La4AgAu3Si4 (Imm2)

La4AgAu3Si4 was derived from LaAuSi (P63/mmc; itself a constructed crystal) by replacing 25% of the Au by Ag in an ordered pattern.

Method
Structure relaxed by r2SCAN in a DFT program. Relaxed separately: PBEsol and the machine-learned potential PET-OMAD-S.

Computing times, on virtual CPUs of a shared AMD EPYC server
Method | k-points | One run
r2SCAN | 7×7×7 | 4.2 min on 1 CPU
PBEsol | 7×7×7 | 2.7 min on 1 CPU
r2SCAN+D3(BJ)+SOC | 7×7×7 | 3.8 min on 4 CPUs
PET-OMAD-S | n/a | under 1 s on 1 CPU
One run is the wall time to compute the 12-atom cell from scratch, at fixed geometry with those k-points, plus any analysis of its bands, orbitals and charges, which differs between methods.

The density of states is a broadened average over interpolated bands, and can be 20% or more from the value at the Fermi level itself.

Properties
Formation energy (eV/atom): r2SCAN gives −0.861, PBEsol gives −0.803, PET-OMAD-S gives −0.816
Volume per atom (Å³): r2SCAN gives 23.46, PBEsol gives 22.62, PET-OMAD-S gives 22.46
Bulk modulus (GPa): r2SCAN gives 91
Density of states within 0.4 eV of E_F (states/eV per atom): r2SCAN gives 0.47, PBEsol gives 0.57
Shear modulus (GPa): r2SCAN gives 46
Debye temperature from elasticity (K): r2SCAN gives 276

It has no band gap in r2SCAN.

Stability
At 0 K, PBEsol finds it unstable, with imaginary vibration at the zone centre (down to 52i cm⁻¹).

Structure
Orthorhombic, Imm2 (No. 44), with a = 4.398 Å, b = 16.819 Å, c = 7.610 Å
Si 4d (0, 0.2530, 0.667), 2a (0, 0, 0.336), 2b (0, 1/2, 0.331)
La 4d (0, 0.3748, 0.001), 4d (0, 0.1253, 0.999)
Ag 2b (1/2, 0, 0.167)
Au 2a (0, 0, 0.667), 4d (0, 0.2498, 0.333)